Relaxed structures from a DFT study of these cases:
- the reaction Zr* + NH3(g) → Zr(NH3)* at the added Zr atom (originally bonded to 6 F) on β-ZrF4(100) with one added ZrF4 unit
- the reaction Zr(NH3)* + 4 F* → ZrF4(NH3)(g) at the added Zr atom (originally bonded to 6 F) on β-ZrF4(100) with one added ZrF4 unit
- the reaction Zr* + 4 F* → ZrF4(g) at the added Zr atom (originally bonded to 6 F) on β-ZrF4(100) with one added ZrF4 unit
- the reaction Zr* + 4 F* + NH3(g) → ZrF4(NH3)(g) at the added Zr atom (originally bonded to 6 F) on β-ZrF4(100) with one added ZrF4 unit
- the etch reaction ZrF4(s) + NH3(g) → ZrF4(NH3)(g) of bulk ZrF4 (C2/c)
- the added Zr atom (originally bonded to 6 F) carrying 1 NH3 on β-ZrF4(100) with one added ZrF4 unit

They can include metastable forms and reference structures, such as a clean host or a free molecule. Learned potentials proposed many of the starting structures, and made any amorphous part.

A slab (132 F, 3 H, 1 N and 33 Zr atoms), relaxed in r2SCAN+rVV10 with the first 54 atoms held:
169
Lattice="12.5928 0 0 3.1541 12.1914 0 0 0 35" pbc="T T F"
F 8.293 0.229 6.013
F 3.203 1.425 6
F 3.574 6.325 6.014
F 11.076 7.521 6
F 10.513 4.226 6.604
F 6.764 6.041 6.618
F 5.794 10.322 6.604
F 14.638 12.137 6.617
F 1.495 4.386 6.896
F 9.369 10.482 6.896
F 5.878 0.895 7.079
F 13.751 6.991 7.079
F 4.005 3.724 7.285
F 11.879 9.819 7.285
Zr 4.113 1.719 7.613
Zr 2.83 5.574 7.57
Zr 11.987 7.815 7.613
Zr 10.704 11.67 7.57
F 10.845 2.102 8.087
F 6.126 8.197 8.088
F 8.74 5.354 8.188
F 4.021 11.45 8.188
F 11.486 5.972 8.32
F 6.767 12.068 8.32
F 4.787 5.819 8.4
F 12.66 11.915 8.4
Zr 11.532 0.152 8.48
Zr 10.416 4.125 8.471
Zr 6.812 6.248 8.48
Zr 5.697 10.221 8.471
F 7.436 0.999 9.049
F 2.662 2.151 9
F 2.717 7.094 9.049
F 10.536 8.247 9.001
F 0.376 1.393 9.327
F 5.309 2.244 9.284
F 8.855 3.015 9.265
F 12.305 3.808 9.312
F 6.688 4.335 9.289
F 8.249 7.488 9.327
F 13.182 8.34 9.285
F 4.135 9.111 9.265
F 7.586 9.904 9.312
F 14.561 10.431 9.289
F 2.225 4.56 9.396
F 10.1 10.656 9.396
F 10.72 0.757 10.428
Zr 7.088 2.545 10.386
Zr 1.327 2.974 10.4
F 10.132 5.055 10.414
F 6.001 6.853 10.428
Zr 2.369 8.641 10.386
Zr 9.201 9.069 10.4
F 5.413 11.15 10.414
F 6.2 0.96 11.444
F 1.826 1.185 11.448
F 11.005 9.468 11.431
F 8.64 1.642 11.482
F 3.096 3.326 11.479
F 5.618 3.488 11.544
F 8.03 4.055 11.458
F 13.382 4.637 11.544
F 14.071 7.063 11.459
F 9.711 7.302 11.457
F 3.927 7.745 11.509
F 13.504 9.572 11.549
F 3.316 10.143 11.477
F 8.69 10.737 11.546
F 12.288 2.449 11.564
F 7.561 8.555 11.572
Zr 9.384 5.394 12.34
Zr 4.666 11.482 12.345
F 12.215 0.086 12.38
Zr 10.609 1.465 12.362
F 10.305 3.491 12.369
F 7.492 6.192 12.357
Zr 5.896 7.559 12.374
F 5.58 9.583 12.404
F 6.669 11.801 12.748
F 12.969 11.779 12.744
F 5.08 5.7 12.759
F 11.387 5.701 12.763
F 2.675 5.157 13.101
Zr 12.164 9.916 13.149
F 10.568 11.308 13.137
F 4.601 1.789 13.16
Zr 4.297 3.814 13.152
Zr 13.387 5.978 13.18
F 12.492 7.9 13.22
Zr 8.678 12.087 13.17
F 10.413 8.954 13.801
F 1.519 0.641 13.964
F 6.88 1.293 13.959
F 9.295 1.792 13.953
F 2.66 2.819 14.035
F 6.212 3.675 14.05
F 13.087 4.028 14.042
F 8.638 4.318 13.991
F 9.364 6.718 13.991
F 2.222 7.32 13.958
F 4.611 7.9 14.027
F 14.149 9.747 14.019
F 8.267 10.172 14.003
F 11.808 1.865 14.075
F 7.104 7.923 14.114
F 3.956 10.416 14.085
F 4.871 0.21 15.146
Zr 0.986 2.292 15.127
Zr 7.825 2.74 15.103
F 4.117 4.607 15.075
F 12.738 6.249 15.107
Zr 8.893 8.455 15.093
Zr 3.069 8.797 15.092
F 12.058 10.624 15.088
F 10.696 7.761 15.999
F 9.793 10.15 16.001
F 8.201 0.92 16.117
F 9.594 3.128 16.117
F 13.87 8.271 16.115
F 0.21 0.647 16.174
F 2.645 1.383 16.244
F 6.072 2.312 16.231
F 1.907 3.789 16.269
F 3.511 7.072 16.254
F 4.853 9.228 16.293
F 7.452 4.365 16.366
F 8.351 6.902 16.427
F 12.157 3.042 16.471
F 7.522 9.219 16.466
F 15.235 10.238 16.53
F 13.339 11.87 16.945
Zr 3.34 5.122 17.017
Zr 4.546 1.183 17.071
F 5.396 5.507 17.078
Zr 12.386 7.236 17.129
Zr 11.23 11.25 17.066
F 11.479 5.406 17.251
F 14.062 5.948 17.266
F 6.28 0.102 17.445
F 4.073 3.197 17.392
F 12.088 9.408 17.407
F 6.88 11.453 17.403
Zr 15.134 11.835 17.833
Zr 10.705 3.478 17.945
Zr 7.284 5.759 17.887
Zr 5.989 9.675 17.913
F 6.278 7.598 17.975
F 4.5 11.29 18.059
F 9.165 4.895 18.171
F 11.785 1.534 18.464
F 9.89 10.109 18.469
F 9.335 2.327 18.605
F 10.645 7.463 18.558
F 3.463 5.33 18.883
F 13.14 7.571 18.873
F 11.734 11.736 18.855
F 4.382 1.188 18.953
F 6.667 4.715 19.324
F 7.602 9.54 19.26
F 8.273 6.965 19.359
F 4.933 9.237 19.42
F 14.604 10.926 19.403
F 11.552 4.023 19.551
Zr 9.437 8.618 19.687
H 12.262 8.703 20.069
H 11.717 10.234 20.211
N 11.518 9.27 20.487
H 11.604 9.211 21.496
F 9.1 8.632 21.551

A slab (132 F, 3 H, 1 N and 33 Zr atoms), relaxed in r2SCAN+rVV10 with the first 54 atoms held:
169
Lattice="12.5928 0 0 3.1541 12.1914 0 0 0 35" pbc="T T F"
F 8.293 0.229 6.013
F 3.203 1.425 6
F 3.574 6.325 6.014
F 11.076 7.521 6
F 10.513 4.226 6.604
F 6.764 6.041 6.618
F 5.794 10.322 6.604
F 14.638 12.137 6.617
F 1.495 4.386 6.896
F 9.369 10.482 6.896
F 5.878 0.895 7.079
F 13.751 6.991 7.079
F 4.005 3.724 7.285
F 11.879 9.819 7.285
Zr 4.113 1.719 7.613
Zr 2.83 5.574 7.57
Zr 11.987 7.815 7.613
Zr 10.704 11.67 7.57
F 10.845 2.102 8.087
F 6.126 8.197 8.088
F 8.74 5.354 8.188
F 4.021 11.45 8.188
F 11.486 5.972 8.32
F 6.767 12.068 8.32
F 4.787 5.819 8.4
F 12.66 11.915 8.4
Zr 11.532 0.152 8.48
Zr 10.416 4.125 8.471
Zr 6.812 6.248 8.48
Zr 5.697 10.221 8.471
F 7.436 0.999 9.049
F 2.662 2.151 9
F 2.717 7.094 9.049
F 10.536 8.247 9.001
F 0.376 1.393 9.327
F 5.309 2.244 9.284
F 8.855 3.015 9.265
F 12.305 3.808 9.312
F 6.688 4.335 9.289
F 8.249 7.488 9.327
F 13.182 8.34 9.285
F 4.135 9.111 9.265
F 7.586 9.904 9.312
F 14.561 10.431 9.289
F 2.225 4.56 9.396
F 10.1 10.656 9.396
F 10.72 0.757 10.428
Zr 7.088 2.545 10.386
Zr 1.327 2.974 10.4
F 10.132 5.055 10.414
F 6.001 6.853 10.428
Zr 2.369 8.641 10.386
Zr 9.201 9.069 10.4
F 5.413 11.15 10.414
F 14.073 7.05 11.434
F 9.708 7.297 11.447
F 11.002 9.426 11.438
F 6.192 0.983 11.462
F 1.841 1.195 11.456
F 8.64 1.626 11.483
F 3.101 3.361 11.485
F 5.615 3.496 11.545
F 8.036 4.029 11.469
F 3.925 7.742 11.511
F 3.319 10.142 11.476
F 8.666 10.743 11.529
F 12.289 2.456 11.566
F 13.412 4.632 11.568
F 7.552 8.557 11.554
F 13.512 9.582 11.561
Zr 9.383 5.386 12.332
F 7.491 6.171 12.313
F 12.227 0.099 12.357
Zr 10.608 1.469 12.363
F 10.301 3.485 12.366
Zr 5.892 7.558 12.369
F 5.582 9.593 12.413
Zr 4.67 11.486 12.35
F 5.084 5.701 12.81
F 11.392 5.683 12.768
F 6.675 11.806 12.774
F 13.002 11.784 12.763
F 10.59 11.322 12.986
Zr 12.16 9.928 13.129
F 4.624 1.793 13.206
Zr 4.301 3.806 13.168
F 2.683 5.181 13.21
Zr 13.392 5.998 13.183
F 12.458 7.892 13.156
Zr 8.695 12.085 13.171
F 9.378 6.746 13.934
F 2.218 7.432 13.865
F 10.496 9.016 13.942
F 1.491 0.612 13.992
F 9.289 1.8 13.966
F 2.599 2.804 13.959
F 6.274 3.632 14.025
F 8.667 4.342 14.019
F 4.638 7.945 14.047
F 7.13 7.897 14.033
F 8.372 10.175 14.004
F 6.91 1.209 14.066
F 11.8 1.853 14.087
F 13.048 4.056 14.071
F 14.002 9.756 14.136
F 3.887 10.405 14.069
F 4.88 0.191 15.147
Zr 0.974 2.308 15.131
Zr 7.846 2.758 15.144
F 4.182 4.435 15.122
F 12.8 6.315 15.119
Zr 8.879 8.394 15.102
Zr 3.069 8.799 15.12
F 11.905 10.884 15.057
F 10.647 7.611 15.974
F 9.635 3.148 16.125
F 3.54 6.927 16.095
F 2.658 1.426 16.2
F 1.924 3.805 16.234
F 14.042 8.21 16.223
F 7.298 9.19 16.186
F 9.702 9.988 16.236
F 0.223 0.681 16.255
F 8.262 0.969 16.26
F 6.076 2.302 16.26
F 7.478 4.338 16.439
F 8.251 6.885 16.368
F 15.058 10.427 16.415
F 12.171 3.069 16.505
F 4.647 9.194 16.483
Zr 3.357 5.105 17.045
Zr 11.175 11.205 16.983
Zr 4.533 1.186 17.05
F 5.416 5.474 17.129
F 12.13 9.393 17.052
Zr 12.393 7.249 17.15
F 6.815 11.478 17.239
F 11.498 5.423 17.342
F 14.067 5.918 17.329
F 6.272 0.029 17.429
F 4.049 3.17 17.475
F 13.094 11.777 17.599
Zr 6.13 9.679 17.905
Zr 15.163 11.805 17.898
Zr 10.708 3.488 17.984
Zr 7.306 5.803 17.967
F 6.181 7.616 17.991
F 4.483 11.174 18.107
F 9.183 4.905 18.216
F 11.762 1.506 18.476
F 10.763 7.718 18.487
F 9.328 2.322 18.621
F 8.08 9.567 18.615
F 13.254 7.751 18.803
F 10.697 10.481 18.795
F 4.379 1.08 18.924
F 3.483 5.372 18.902
F 8.303 7.118 19.192
F 6.684 4.775 19.41
F 14.801 10.926 19.533
F 11.59 3.961 19.588
F 5.661 9.542 19.726
Zr 9.602 8.724 19.926
H 12.465 8.707 20.211
N 11.723 9.055 20.821
H 11.9 10.037 21.003
F 9.094 10.185 21.026
F 9.586 7.498 21.372
H 11.791 8.561 21.705

A slab (132 F, 3 H, 1 N and 33 Zr atoms), relaxed in r2SCAN+rVV10 with the first 54 atoms held:
169
Lattice="12.5928 0 0 3.1541 12.1914 0 0 0 35" pbc="T T F"
F 8.293 0.229 6.013
F 3.203 1.425 6
F 3.574 6.325 6.014
F 11.076 7.521 6
F 10.513 4.226 6.604
F 6.764 6.041 6.618
F 5.794 10.322 6.604
F 14.638 12.137 6.617
F 1.495 4.386 6.896
F 9.369 10.482 6.896
F 5.878 0.895 7.079
F 13.751 6.991 7.079
F 4.005 3.724 7.285
F 11.879 9.819 7.285
Zr 4.113 1.719 7.613
Zr 2.83 5.574 7.57
Zr 11.987 7.815 7.613
Zr 10.704 11.67 7.57
F 10.845 2.102 8.087
F 6.126 8.197 8.088
F 8.74 5.354 8.188
F 4.021 11.45 8.188
F 11.486 5.972 8.32
F 6.767 12.068 8.32
F 4.787 5.819 8.4
F 12.66 11.915 8.4
Zr 11.532 0.152 8.48
Zr 10.416 4.125 8.471
Zr 6.812 6.248 8.48
Zr 5.697 10.221 8.471
F 7.436 0.999 9.049
F 2.662 2.151 9
F 2.717 7.094 9.049
F 10.536 8.247 9.001
F 0.376 1.393 9.327
F 5.309 2.244 9.284
F 8.855 3.015 9.265
F 12.305 3.808 9.312
F 6.688 4.335 9.289
F 8.249 7.488 9.327
F 13.182 8.34 9.285
F 4.135 9.111 9.265
F 7.586 9.904 9.312
F 14.561 10.431 9.289
F 2.225 4.56 9.396
F 10.1 10.656 9.396
F 10.72 0.757 10.428
Zr 7.088 2.545 10.386
Zr 1.327 2.974 10.4
F 10.132 5.055 10.414
F 6.001 6.853 10.428
Zr 2.369 8.641 10.386
Zr 9.201 9.069 10.4
F 5.413 11.15 10.414
F 6.2 0.961 11.445
F 1.826 1.185 11.448
F 11.005 9.468 11.431
F 8.64 1.642 11.482
F 3.097 3.326 11.479
F 5.618 3.488 11.544
F 8.03 4.055 11.458
F 13.382 4.637 11.544
F 14.071 7.063 11.46
F 9.711 7.301 11.457
F 3.926 7.745 11.509
F 13.504 9.572 11.55
F 3.316 10.143 11.477
F 8.69 10.737 11.546
F 12.288 2.449 11.564
F 7.561 8.556 11.572
Zr 9.384 5.394 12.34
Zr 4.666 11.482 12.345
F 12.215 0.086 12.38
Zr 10.609 1.465 12.362
F 10.305 3.491 12.369
F 7.492 6.192 12.358
Zr 5.896 7.559 12.374
F 5.58 9.583 12.403
F 6.669 11.801 12.748
F 12.968 11.779 12.744
F 5.08 5.7 12.759
F 11.387 5.701 12.764
F 2.675 5.157 13.101
Zr 12.164 9.916 13.149
F 10.568 11.307 13.137
F 4.601 1.789 13.16
Zr 4.297 3.814 13.152
Zr 13.387 5.978 13.181
F 12.492 7.9 13.22
Zr 8.678 12.087 13.17
F 10.413 8.954 13.802
F 1.519 0.641 13.964
F 6.88 1.292 13.96
F 9.295 1.792 13.952
F 2.661 2.819 14.036
F 6.212 3.674 14.05
F 13.087 4.029 14.042
F 8.638 4.318 13.991
F 9.364 6.718 13.991
F 2.222 7.32 13.959
F 4.611 7.9 14.027
F 14.149 9.747 14.019
F 8.266 10.172 14.003
F 11.808 1.866 14.075
F 7.103 7.923 14.115
F 3.956 10.416 14.084
F 4.87 0.209 15.146
Zr 0.986 2.292 15.128
Zr 7.826 2.74 15.103
F 4.117 4.607 15.074
F 12.738 6.25 15.107
Zr 8.893 8.454 15.093
Zr 3.069 8.798 15.092
F 12.058 10.624 15.088
F 10.696 7.761 16
F 9.793 10.15 16
F 8.203 0.921 16.118
F 9.595 3.129 16.116
F 13.871 8.272 16.116
F 0.209 0.648 16.174
F 2.645 1.382 16.244
F 6.072 2.312 16.231
F 1.907 3.789 16.269
F 3.512 7.073 16.254
F 4.855 9.23 16.29
F 7.452 4.364 16.366
F 8.351 6.901 16.426
F 12.157 3.042 16.471
F 7.523 9.219 16.468
F 15.237 10.238 16.531
F 13.34 11.868 16.946
Zr 3.341 5.123 17.017
Zr 4.547 1.183 17.071
F 5.397 5.507 17.077
Zr 12.386 7.237 17.13
Zr 11.23 11.25 17.065
F 11.48 5.406 17.252
F 14.063 5.948 17.265
F 6.281 0.102 17.444
F 4.073 3.197 17.391
F 12.087 9.408 17.408
F 6.882 11.453 17.407
Zr 15.135 11.835 17.834
Zr 10.705 3.478 17.945
Zr 7.284 5.758 17.886
Zr 5.987 9.674 17.913
F 6.279 7.597 17.974
F 4.502 11.293 18.061
F 9.165 4.896 18.171
F 11.784 1.534 18.464
F 9.885 10.109 18.468
F 9.334 2.328 18.603
F 10.646 7.464 18.56
F 3.464 5.33 18.882
F 13.144 7.573 18.872
F 11.731 11.734 18.856
F 4.387 1.192 18.954
F 6.667 4.712 19.322
F 7.596 9.538 19.264
F 8.273 6.965 19.36
F 4.916 9.228 19.407
F 14.606 10.927 19.405
F 11.551 4.023 19.552
Zr 9.435 8.618 19.686
H 12.261 8.699 20.071
H 11.718 10.232 20.206
N 11.517 9.269 20.486
H 11.602 9.214 21.495
F 9.1 8.636 21.551

A slab (132 F, 3 H, 1 N and 33 Zr atoms), relaxed in r2SCAN+rVV10 with the first 54 atoms held:
169
Lattice="12.5928 0 0 3.1541 12.1914 0 0 0 35" pbc="T T F"
F 8.293 0.229 6.013
F 3.203 1.425 6
F 3.574 6.325 6.014
F 11.076 7.521 6
F 10.513 4.226 6.604
F 6.764 6.041 6.618
F 5.794 10.322 6.604
F 14.638 12.137 6.617
F 1.495 4.386 6.896
F 9.369 10.482 6.896
F 5.878 0.895 7.079
F 13.751 6.991 7.079
F 4.005 3.724 7.285
F 11.879 9.819 7.285
Zr 4.113 1.719 7.613
Zr 2.83 5.574 7.57
Zr 11.987 7.815 7.613
Zr 10.704 11.67 7.57
F 10.845 2.102 8.087
F 6.126 8.197 8.088
F 8.74 5.354 8.188
F 4.021 11.45 8.188
F 11.486 5.972 8.32
F 6.767 12.068 8.32
F 4.787 5.819 8.4
F 12.66 11.915 8.4
Zr 11.532 0.152 8.48
Zr 10.416 4.125 8.471
Zr 6.812 6.248 8.48
Zr 5.697 10.221 8.471
F 7.436 0.999 9.049
F 2.662 2.151 9
F 2.717 7.094 9.049
F 10.536 8.247 9.001
F 0.376 1.393 9.327
F 5.309 2.244 9.284
F 8.855 3.015 9.265
F 12.305 3.808 9.312
F 6.688 4.335 9.289
F 8.249 7.488 9.327
F 13.182 8.34 9.285
F 4.135 9.111 9.265
F 7.586 9.904 9.312
F 14.561 10.431 9.289
F 2.225 4.56 9.396
F 10.1 10.656 9.396
F 10.72 0.757 10.428
Zr 7.088 2.545 10.386
Zr 1.327 2.974 10.4
F 10.132 5.055 10.414
F 6.001 6.853 10.428
Zr 2.369 8.641 10.386
Zr 9.201 9.069 10.4
F 5.413 11.15 10.414
F 14.074 7.05 11.434
F 9.708 7.296 11.447
F 11.002 9.425 11.438
F 6.191 0.983 11.462
F 1.842 1.195 11.456
F 8.64 1.625 11.483
F 3.101 3.361 11.485
F 5.614 3.496 11.545
F 8.035 4.029 11.469
F 3.925 7.742 11.511
F 3.319 10.142 11.475
F 8.666 10.743 11.528
F 12.289 2.456 11.566
F 13.413 4.632 11.569
F 7.552 8.557 11.554
F 13.512 9.582 11.561
Zr 9.383 5.386 12.332
F 7.491 6.171 12.313
F 12.227 0.099 12.356
Zr 10.608 1.468 12.363
F 10.301 3.484 12.366
Zr 5.892 7.558 12.369
F 5.583 9.594 12.413
Zr 4.671 11.486 12.35
F 5.085 5.701 12.811
F 11.392 5.682 12.769
F 6.675 11.806 12.775
F 13.002 11.784 12.763
F 10.59 11.322 12.985
Zr 12.16 9.928 13.129
F 4.624 1.793 13.209
Zr 4.301 3.806 13.168
F 2.684 5.181 13.21
Zr 13.392 5.998 13.183
F 12.458 7.892 13.153
Zr 8.695 12.085 13.171
F 9.378 6.747 13.933
F 2.218 7.433 13.865
F 10.498 9.017 13.946
F 1.491 0.611 13.992
F 9.289 1.8 13.966
F 2.597 2.804 13.957
F 6.275 3.632 14.024
F 8.668 4.342 14.019
F 4.638 7.944 14.047
F 7.13 7.897 14.033
F 8.373 10.173 14.003
F 6.911 1.209 14.065
F 11.801 1.854 14.087
F 13.047 4.058 14.072
F 14 9.755 14.137
F 3.886 10.405 14.069
F 4.882 0.188 15.148
Zr 0.974 2.308 15.131
Zr 7.846 2.758 15.144
F 4.182 4.432 15.122
F 12.799 6.318 15.119
Zr 8.879 8.394 15.102
Zr 3.069 8.798 15.12
F 11.904 10.887 15.057
F 10.644 7.61 15.978
F 9.635 3.148 16.124
F 3.54 6.925 16.094
F 2.659 1.426 16.198
F 1.924 3.805 16.234
F 14.045 8.211 16.226
F 7.297 9.19 16.186
F 9.701 9.99 16.236
F 0.225 0.682 16.256
F 8.262 0.97 16.261
F 6.076 2.302 16.258
F 7.477 4.337 16.44
F 8.247 6.884 16.366
F 15.058 10.429 16.413
F 12.171 3.069 16.506
F 4.646 9.193 16.484
Zr 3.358 5.104 17.046
F 12.129 9.392 17.049
Zr 11.175 11.206 16.982
Zr 4.533 1.185 17.05
F 5.416 5.474 17.13
Zr 12.393 7.249 17.152
F 6.815 11.478 17.238
F 11.5 5.423 17.344
F 14.067 5.918 17.33
F 6.273 0.03 17.431
F 4.049 3.169 17.476
F 13.094 11.777 17.599
Zr 6.13 9.679 17.906
Zr 15.164 11.804 17.898
Zr 10.708 3.487 17.983
Zr 7.306 5.803 17.968
F 6.181 7.616 17.993
F 4.483 11.174 18.107
F 9.183 4.905 18.217
F 11.76 1.505 18.476
F 10.766 7.718 18.49
F 9.329 2.32 18.621
F 8.08 9.567 18.615
F 13.257 7.755 18.802
F 10.697 10.481 18.795
F 4.378 1.08 18.924
F 3.482 5.371 18.903
F 8.305 7.118 19.19
F 6.684 4.778 19.412
F 14.802 10.922 19.53
F 11.59 3.958 19.588
F 5.662 9.544 19.727
Zr 9.602 8.725 19.926
H 12.466 8.725 20.203
N 11.724 9.06 20.82
H 11.892 10.043 21.009
F 9.094 10.186 21.026
F 9.587 7.499 21.372
H 11.8 8.559 21.699

A molecule (4 F, 3 H, 1 N and 1 Zr atoms), relaxed in r2SCAN+rVV10:
9
pbc="F F F"
Zr -0.838 -0.705 0.228
F 0.467 -1.928 -0.472
F -2.271 -1.913 0.616
F -0.501 0.01 1.978
F -1.698 0.46 -1.033
N 1.002 0.844 -0.273
H 0.725 1.538 -0.959
H 1.808 0.353 -0.645
H 1.305 1.342 0.557
